Relaxed structures from a DFT study of Zn on Al's site near the interface of amorphous Al2O3 on amorphous InGaZn4O7

They can include metastable forms and reference structures, such as a clean host or a free molecule. Learned potentials proposed many of the starting structures, and made any amorphous part.

A periodic cell (Al103Ga22In22O310Zn89, charge -1), relaxed in HSE06:
546
Lattice="11 11 0 -11 11 0 0 0 25.5228" pbc="T T T"
Zn 3.57 4.388 0.032
Al -7.382 12.341 0.031
Al 3.621 12.345 0.025
Zn 3.569 15.391 0.035
Zn 0.556 1.342 0.163
O -2.436 7.762 0.162
Zn 0.559 12.335 0.194
O -5.481 14.881 0.165
O 5.517 14.883 0.159
O -2.438 18.756 0.159
Al -0.311 4.588 0.32
Al -0.311 15.585 0.329
Zn 2.243 6.975 0.354
Zn -0.479 7.909 0.422
Zn -5.911 8.635 0.361
Zn 5.091 8.628 0.355
Zn 2.236 17.974 0.36
Zn -0.483 18.906 0.423
Ga -4.353 11.497 0.494
Ga 6.645 11.493 0.493
O -3.995 9.729 0.56
O 7.005 9.725 0.556
In -3.424 5.828 0.657
In -3.425 16.821 0.659
O -7.8 8.841 0.766
O 3.204 8.839 0.756
O 2.998 5.612 1.415
O -4.992 7.204 1.409
O 6.011 7.198 1.409
Zn -2.374 13.282 1.425
Zn 8.619 13.289 1.408
O 2.996 16.613 1.419
O -7.037 12.851 1.688
O 3.962 12.855 1.685
O -0.562 1.55 1.807
O -0.561 12.548 1.833
O -3.226 3.974 2.048
O -0.129 4.476 2.103
O 0.87 7.603 2.088
In 7.752 8.448 2.094
In -3.25 8.453 2.097
O -4.128 12.352 2.103
O 6.872 12.356 2.097
O -3.223 14.97 2.057
O -0.13 15.478 2.113
O 0.873 18.599 2.09
In -5.276 14.188 2.26
In 5.722 14.192 2.253
Zn 4.463 6.518 2.371
Zn 4.463 17.524 2.371
O -2.359 6.58 2.534
O -2.352 17.578 2.537
Zn 1.362 5.703 2.558
Zn -8.626 8.898 2.607
Zn 2.37 8.912 2.597
Zn 1.366 16.699 2.569
Zn -0.248 10.888 2.816
Zn 10.727 10.892 2.775
O -1.463 9.365 2.931
O -1.454 20.354 2.921
O -9.313 10.681 3.032
O 1.696 10.691 2.987
Ga -7.938 11.958 3.048
Ga 3.061 11.957 3.046
Zn 0.336 2.788 3.137
Zn 0.339 13.79 3.154
O -6.131 15.865 3.295
O 4.867 15.872 3.294
Zn -0.508 7.703 3.536
Zn -0.502 18.7 3.539
In -2.064 4.82 3.624
O -7.203 7.912 3.618
O 3.801 7.92 3.6
O -4.048 9.579 3.618
O 6.968 9.589 3.611
In -2.055 15.82 3.629
O 2.18 2.448 3.778
O 2.184 13.448 3.789
O -6.599 11.012 3.851
O 4.406 11.02 3.852
Zn -4.693 11.638 3.857
Zn 6.305 11.654 3.859
O 5.563 13.553 4.347
O 1.965 5.467 4.428
Zn -5.703 8.927 4.445
Zn 5.305 8.934 4.418
O -5.441 13.536 4.355
O 1.961 16.463 4.441
In 3.432 3.857 4.634
Ga -2.368 10.003 4.574
Ga 8.645 10.012 4.568
In 3.44 14.854 4.628
O -0.795 3.379 4.668
O -0.784 14.396 4.683
Zn -5.251 5.703 4.824
O -0.735 11.154 4.785
O 10.279 11.155 4.76
Zn -5.23 16.695 4.815
O 0.903 8.371 4.866
O 0.924 19.375 4.865
O -1.033 6.28 4.99
Zn 2.598 7.334 5.049
O -1.034 17.3 5.006
Zn 2.611 18.312 5.078
Zn -9.984 10.321 5.183
O -3.423 5.015 5.267
Zn 0.942 10.294 5.342
O 7.688 11.431 5.339
O -3.408 16.006 5.277
O -3.331 11.409 5.359
O 6.35 7.353 5.526
O -4.675 7.356 5.553
In 0.389 4.815 5.706
O -2.085 8.595 5.722
Zn -6.732 11.454 5.742
In 0.389 15.832 5.734
O -2.071 19.621 5.739
Zn 4.246 11.417 5.751
Ga -2.9 6.849 5.888
Zn -1.579 12.536 5.941
Zn 9.422 12.545 5.92
Ga -2.876 17.862 5.888
O -6.348 15.627 6.07
O 4.634 15.634 6.079
O -5.889 9.735 6.202
O 5.158 9.736 6.176
O -8.591 11.209 6.2
O 2.402 11.21 6.24
In -4.546 14.204 6.178
In 6.442 14.21 6.183
O 1.819 3.568 6.629
In -0.293 7.899 6.591
In -0.267 18.937 6.593
O 1.807 14.594 6.676
O 3.244 7.766 6.811
O 3.242 18.734 6.848
Zn -4.35 10.788 6.933
Zn 6.66 10.82 6.912
Zn 1.518 1.647 7.028
O -5.617 12.448 7.027
O 5.371 12.452 7.006
Zn 1.536 12.671 7.051
O -2.81 13.447 7.147
O 8.189 13.458 7.143
Zn -5.672 8.134 7.246
Zn 5.311 8.129 7.202
O 0.562 6.139 7.386
O 0.656 9.517 7.411
O 0.557 17.163 7.415
Zn -8.25 9.585 7.46
Zn 2.701 9.566 7.538
O 0.724 20.466 7.494
O -0.303 1.458 7.574
O -0.291 12.486 7.597
O -2.259 6.905 7.695
O -2.259 17.929 7.71
Zn 4.703 5.108 7.953
Zn 4.673 16.116 7.966
Zn 2.349 6.756 8.166
O -4.729 15.044 8.182
O 6.243 15.043 8.182
Zn 2.321 17.798 8.24
Zn -1.293 2.856 8.546
Ga 1.964 3.832 8.489
O -5.414 6.753 8.543
O 5.607 6.762 8.506
O -4.193 9.621 8.466
O 6.801 9.687 8.463
Ga 1.968 14.849 8.532
Zn -6.758 12.184 8.588
Zn 4.247 12.201 8.576
Zn -1.293 13.868 8.553
Zn 0.027 10.852 8.666
Zn 0.032 21.837 8.651
Zn -4 13.369 8.809
Zn 7.01 13.388 8.815
Zn -3.678 16.643 8.815
Zn -3.718 5.63 8.859
Zn -0.788 5.713 8.909
O -7.156 10.299 8.914
O 3.833 10.329 8.926
O -8.445 13.123 8.873
O 2.564 13.139 8.896
O 3.112 5.13 9.047
Zn -0.748 16.732 8.963
In 8.352 8.535 9.142
O 3.11 16.139 9.115
In -2.607 8.49 9.171
O 0.359 3.99 9.334
O -2.209 15.479 9.338
O -2.237 4.477 9.351
O 0.395 15.024 9.425
O 2.239 7.903 9.655
O -1.496 10.155 9.715
O 9.513 10.15 9.725
O -5.303 12.398 9.935
O 5.69 12.431 9.935
O 2.349 18.757 9.855
O -0.645 7.199 10.149
Zn -5.266 10.23 10.096
Zn 5.719 10.264 10.088
O -2.433 13.054 10.087
O 8.571 13.063 10.087
O -9.818 10.984 10.249
O 1.172 10.988 10.261
O -0.554 18.145 10.267
O -3.48 7.092 10.423
Zn -5.478 7.284 10.406
Zn 5.55 7.274 10.375
O -3.449 18.104 10.394
In -8.145 9.628 10.687
In 2.856 9.626 10.712
Ga -2.436 11.386 10.844
Ga 1.039 7.304 10.886
Ga 8.573 11.401 10.853
In -8.855 12.708 10.977
In 2.151 12.705 10.982
Ga -2.577 3.702 11.127
Ga -2.58 14.69 11.11
Ga 1.083 18.287 11.068
Zn 3.48 5.103 11.198
O 4.776 8.846 11.187
O -6.239 8.855 11.241
Zn 3.461 16.121 11.247
Zn 0.385 4.392 11.316
Zn -0.216 9.986 11.425
O -3.822 10.405 11.405
O 7.176 10.424 11.393
Ga -5.598 13.466 11.398
Ga 5.406 13.502 11.394
O -7.296 14.178 11.432
O -4.396 14.888 11.361
O 6.602 14.926 11.355
Zn 0.402 15.413 11.392
Zn -0.202 21.018 11.419
O 3.699 14.199 11.479
O 1.686 5.774 11.723
Zn -2.033 6.959 11.745
Zn -2.024 17.978 11.737
O -1.394 4.967 11.849
O -7.516 11.328 11.817
O 3.488 11.331 11.826
O -1.408 15.947 11.84
O 4.958 6.147 11.914
O -6.063 6.156 11.957
O 1.186 8.777 11.976
O 1.694 16.788 12.048
O 1.203 19.837 12.043
O 0.726 2.681 12.143
O -1.208 11.437 12.192
O 9.803 11.465 12.196
O 0.726 13.668 12.153
O -1.564 8.651 12.641
O -1.589 19.677 12.648
Zn -4.528 5.322 12.792
Zn -4.549 16.292 12.791
O -2.553 2.647 12.878
O -2.532 13.648 12.898
Zn -6.28 7.865 12.988
Zn 4.796 7.891 12.952
Zn -3.224 9.575 13.048
Zn 7.764 9.619 13.044
O -5.376 12.641 13.143
O 5.636 12.672 13.13
Ga -0.807 12.988 13.129
Ga -0.806 2.032 13.153
Al -6.884 11.518 13.421
Al 4.135 11.585 13.419
O -3.001 6.251 13.626
O -3.008 17.257 13.605
Zn 0.088 8.531 13.682
Zn 0.025 19.609 13.694
Zn -1.27 5.362 13.823
O 3.107 7.719 13.802
Zn -1.349 16.295 13.793
Zn 2.131 6.1 13.886
O 2.992 18.542 13.889
Al 1.981 17.088 14.043
O -4.669 8.337 14.097
O 6.377 8.362 14.112
Ga -3.87 13.418 14.129
Ga 7.119 13.452 14.123
Zn 4.31 14.292 14.105
Zn 1.601 2.691 14.16
Zn 1.559 13.721 14.153
Zn -6.66 14.195 14.15
O 2.719 15.456 14.234
O 0.202 17.698 14.217
O 2.768 4.326 14.277
O 0.179 6.694 14.336
O -6.775 9.97 14.337
O -7.81 12.602 14.333
O 3.186 12.709 14.27
O 0.221 1.264 14.42
O -0.525 3.722 14.403
O 4.274 10.082 14.361
O 0.185 12.291 14.447
O -0.448 14.773 14.397
O -4.78 15.067 14.352
O 6.177 15.089 14.352
O -3.783 10.633 14.626
O 7.233 10.673 14.627
O 1.255 9.68 14.797
Al 2.889 9.005 14.929
O 1.239 20.641 14.859
Al -3.47 7.318 14.985
Al -8.149 8.922 14.96
Al -3.416 18.332 14.978
Al -5.216 9.765 15.255
Al 5.81 9.796 15.265
Al -10.617 11.029 15.57
Al 0.377 11.017 15.554
O -3.19 12.878 15.782
O 7.8 12.919 15.78
O -1.927 18.845 15.835
O -2.101 7.898 15.917
O 4.379 5.679 16.028
O -1.266 10.44 15.977
O 9.724 10.452 15.972
Al -2.864 11.168 15.996
Al 8.138 11.215 15.998
O 4.313 16.7 16.022
O 1.765 17.008 15.98
Al 0.136 17.74 16.042
Al -0.248 3.78 16.111
Al 0.325 6.674 16.119
Al -0.238 14.808 16.116
Al -5.094 15.765 16.067
Al 5.876 15.786 16.075
Al 2.967 4.443 16.15
O 1.921 6.014 16.236
O -4.249 6.383 16.228
O -6.362 14.227 16.179
O 4.596 14.261 16.183
Al 2.93 15.469 16.154
O -4.133 17.369 16.247
O 1.476 3.273 16.287
O 1.492 14.274 16.271
O -0.864 5.44 16.608
O -7.836 8.404 16.603
O 3.188 8.507 16.576
O -5.67 11.168 16.559
O 5.354 11.186 16.581
O -0.932 16.439 16.584
O -4.735 8.887 16.71
O 6.378 8.91 16.704
O -3.595 4.186 16.989
Al -1.265 8.967 16.97
O -3.615 15.146 16.994
Al -1.265 19.992 16.973
O 0.34 8.203 17.064
O 0.94 11.545 17.052
O -10.095 11.563 17.079
Al -6.148 12.776 17.134
Al 4.849 12.798 17.131
O 0.321 19.2 17.082
O -1.141 13.891 17.245
O -1.158 2.897 17.262
Al 3.463 6.448 17.407
Al 3.512 17.507 17.427
Al 1.623 2.021 17.548
Al 1.623 13.011 17.532
Al -3.028 13.54 17.528
Al 7.965 13.566 17.537
Al -2.492 16.39 17.528
Al -2.416 5.374 17.554
O -3.27 10.97 17.732
O 7.747 11.021 17.739
Al -4.582 7.449 17.787
Al 6.402 7.466 17.798
Al 1.944 8.677 17.812
Al 1.908 19.649 17.84
O 3.049 15.747 17.94
O 3.149 4.661 17.974
Al -4.934 10.226 17.971
Al 6.089 10.255 17.984
O -7.712 12.536 17.954
O 3.291 12.547 17.955
O -4.817 13.316 18.233
O 6.177 13.357 18.221
O 5.005 6.577 18.436
O -5.982 6.565 18.453
O -3.222 6.591 18.564
O 2.44 7.232 18.64
O -3.242 17.607 18.586
O 2.414 18.202 18.64
O -1.492 9.438 18.678
O -1.515 20.441 18.676
O -8.799 10.036 18.844
O 2.207 10.044 18.857
O 1.095 13.946 18.931
O 1.094 2.937 18.956
Al -0.798 3.081 19.113
O -1.822 4.585 19.115
O -4.991 8.816 19.097
O 5.986 8.832 19.082
O -2.195 12.884 19.072
O 8.791 12.91 19.101
Al -0.805 14.083 19.093
O -1.848 15.578 19.086
Al -2.06 11.127 19.232
Al 8.942 11.151 19.243
O -5.925 11.114 19.321
O 5.088 11.142 19.329
Al -7.683 11.337 19.251
Al 3.326 11.344 19.255
Al 2.527 4.174 19.514
Al 2.503 15.188 19.489
Al -5.26 14.094 19.729
Al 5.74 14.106 19.734
O -4.55 4.698 20.068
O 1.146 5.301 20.067
Al -5.811 5.935 20.09
Al 5.186 5.934 20.064
Al -0.987 8.512 20.072
O -7.05 14.082 20.138
O 3.944 14.118 20.11
O -4.556 15.69 20.059
O 1.136 16.295 20.081
Al -2.824 16.626 20.146
Al -0.997 19.505 20.063
Al -2.824 5.636 20.151
O 0.734 8.411 20.184
O 0.728 19.412 20.16
Al 2.029 6.97 20.333
O -0.321 11.252 20.273
O 10.674 11.258 20.272
Al 2.029 17.959 20.343
Al -9.825 10.146 20.428
Al 1.183 10.149 20.431
O -1.676 7.01 20.466
O -1.665 17.996 20.463
O 3.579 5.565 20.645
Al -5.947 8.641 20.572
Al 5.046 8.641 20.567
O -3.237 10.811 20.561
O 7.758 10.817 20.559
O 3.569 16.582 20.645
Al -4.893 11.333 20.834
O -8.552 11.411 20.796
O 2.451 11.426 20.799
Al 6.104 11.348 20.86
O -0.476 14.031 20.937
O -0.476 3.038 20.956
O -7.676 8.332 20.982
O 3.324 8.331 20.985
O -5.143 7.155 21.201
O 5.855 7.153 21.186
O -5.077 13.053 21.151
O 5.898 13.07 21.155
Al 0.565 4.376 21.418
Al 0.568 15.354 21.424
O -1.482 20.187 21.643
Al -0.253 1.436 21.67
O -1.48 9.192 21.651
O -5.691 9.988 21.659
O 5.304 9.986 21.656
Al -0.256 12.43 21.664
Al 4.249 13.633 21.849
Al -6.71 13.611 21.86
O 2.172 3.771 22.041
O -2.632 5.557 22.022
O 2.189 14.76 22.044
O -2.625 16.545 22.019
O 1.843 6.635 22.137
O 1.839 17.641 22.142
Al -1.972 7.304 22.189
Al -2.59 10.493 22.229
Al 8.411 10.492 22.224
Al -1.97 18.293 22.184
O -10.053 10.073 22.366
O 0.949 10.086 22.373
Al 3.283 5.327 22.503
O -1.762 12.133 22.527
O 9.24 12.13 22.528
Al 3.282 16.333 22.509
Al -8.649 11.315 22.583
Al 2.347 11.325 22.587
Al -8.015 8.064 22.747
Al 2.989 8.058 22.745
O -7.035 12.138 22.78
O 3.957 12.151 22.779
O -6.285 15.065 22.829
O 4.713 15.08 22.821
O 1.072 1.615 22.932
O 1.064 12.628 22.927
O -0.22 4.831 22.956
O -3.366 7.936 23.01
O 7.636 7.924 23.003
O -4.153 11.315 23.013
O 6.841 11.323 22.991
O -0.213 15.81 22.962
Al -5.022 7.215 23.085
Al 5.979 7.207 23.073
O -6.786 6.82 23.168
O 4.218 6.813 23.163
Al -2.046 4.593 23.334
O -0.561 7.497 23.268
Al -2.046 15.585 23.338
O -0.562 18.489 23.265
Al -0.382 9.31 23.367
Al -5.923 10.564 23.38
Al 5.069 10.561 23.377
O -3.442 14.377 23.402
O 7.558 14.383 23.396
Al -0.385 20.303 23.364
O -7.74 9.841 23.48
O 3.265 9.84 23.476
Al 7.899 12.662 23.542
Al 0.821 6.359 23.645
Al -3.097 12.658 23.551
Al 0.821 17.354 23.65
Al 1.649 3.269 23.761
Al 1.642 14.266 23.769
O -2.029 9.949 23.894
O 8.964 9.942 23.887
Al -4.954 15.213 24.005
Al 6.044 15.216 23.998
O 2.281 5.088 24.085
O -5.247 8.864 24.082
O 5.758 8.861 24.076
O 2.274 16.09 24.085
O -4.46 5.876 24.213
O 1.941 7.867 24.208
O -4.458 16.872 24.21
O 1.939 18.866 24.214
Al -3.297 8.893 24.546
Al 7.699 8.884 24.54
O -7.992 13.731 24.764
O 3.012 13.739 24.762
Al -8.882 9.568 24.992
Al 2.122 9.569 24.986
O 0.386 3.167 25.077
O -1.924 4.748 25.114
O 0.303 9.533 25.078
O -5.952 11.406 25.08
O 5.05 11.406 25.074
O 0.392 14.162 25.097
O -1.922 15.743 25.118
O 0.297 20.533 25.076
O -2.981 12.476 25.274
O 8.014 12.472 25.263
O 0.348 6.156 25.413
O 0.343 17.153 25.416
O -8.827 11.316 25.487
O 2.176 11.322 25.462
